Relaxed crystal structures

Mg14AgIn (P4/mmm), relaxed in r2SCAN:
{"group": "P4/mmm", "cell": {"a": 6.378, "c": 8.604}, "sites": [["Mg", "1a", 0, 0, 0], ["Mg", "1c", 0.5, 0.5, 0], ["Mg", "2e", 0, 0.5, 0.5], ["Mg", "2f", 0, 0.5, 0], ["Mg", "8r", 0.2457, 0.2457, 0.26], ["Ag", "1b", 0, 0, 0.5], ["In", "1d", 0.5, 0.5, 0.5]]}

MgPd6In (I4mm), relaxed in r2SCAN:
{"group": "I4mm", "cell": {"a": 3.993, "c": 15.648}, "sites": [["Mg", "2a", 0, 0, 0], ["Pd", "2a", 0, 0, 0.2495], ["Pd", "2a", 0, 0, 0.5018], ["Pd", "4b", 0, 0.5, 0.124], ["Pd", "4b", 0, 0.5, 0.3777], ["In", "2a", 0, 0, 0.7521]]}

MgPd6In (Fm-3m), relaxed in r2SCAN:
{"group": "Fm-3m", "cell": {"a": 7.935}, "sites": [["Mg", "4a", 0, 0, 0], ["In", "4b", 0.5, 0.5, 0.5], ["Pd", "24d", 0, 0.25, 0.25]]}

Sr2MgAg2 (C2/c), relaxed in revTPSS:
{"group": "C2/c", "cell": {"a": 11.084, "b": 6.271, "c": 8.544, "beta": 103.77}, "sites": [["Sr", "8f", 0.1484, 0.1384, 0.147], ["Mg", "4e", 0, 0.6294, 0.25], ["Ag", "8f", 0.1368, 0.3609, 0.5022]]}

Ag8Zn4In (P-43m), relaxed in r2SCAN:
{"group": "P-43m", "cell": {"a": 9.574}, "sites": [["In", "4e", 0.1231, 0.1231, 0.1231], ["Ag", "4e", 0.8149, 0.8149, 0.8149], ["Ag", "6f", 0.3588, 0, 0], ["Ag", "12i", 0.3246, 0.3246, 0.0224], ["Zn", "4e", 0.636, 0.636, 0.636], ["Ag", "4e", 0.3336, 0.3336, 0.3336], ["Ag", "6g", 0.8398, 0.5, 0.5], ["Zn", "12i", 0.8179, 0.8179, 0.5196]]}

Ca2Ag3In5 (Cmc21), relaxed in r2SCAN:
{"group": "Cmc2_1", "cell": {"a": 4.678, "b": 27.039, "c": 7.484}, "sites": [["Ca", "4a", 0, 0.0188, 0], ["Ca", "4a", 0, 0.3229, 0.0708], ["Ag", "4a", 0, 0.11, 0.7475], ["Ag", "4a", 0, 0.2738, 0.582], ["Ag", "4a", 0, 0.4538, 0.7827], ["In", "4a", 0, 0.0998, 0.3593], ["In", "4a", 0, 0.2073, 0.2815], ["In", "4a", 0, 0.207, 0.8756], ["In", "4a", 0, 0.3781, 0.5115], ["In", "4a", 0, 0.446, 0.1715]]}

BaAg3In3 (Pmmn), relaxed in r2SCAN:
{"group": "Pmmn", "origin": 2, "cell": {"a": 4.748, "b": 7.828, "c": 9.287}, "sites": [["Ba", "2a", 0.25, 0.25, 0.2412], ["Ag", "2b", 0.25, 0.75, 0.4426], ["Ag", "4e", 0.25, 0.0333, 0.9177], ["In", "2b", 0.25, 0.75, 0.1272], ["In", "4e", 0.25, 0.0558, 0.6148]]}

Sr2MgAg2 (P4/mbm), relaxed in r2SCAN:
{"group": "P4/mbm", "cell": {"a": 8.142, "c": 4.49}, "sites": [["Sr", "4h", 0.1757, 0.6757, 0.5], ["Mg", "2a", 0, 0, 0], ["Ag", "4g", 0.3761, 0.8761, 0]]}
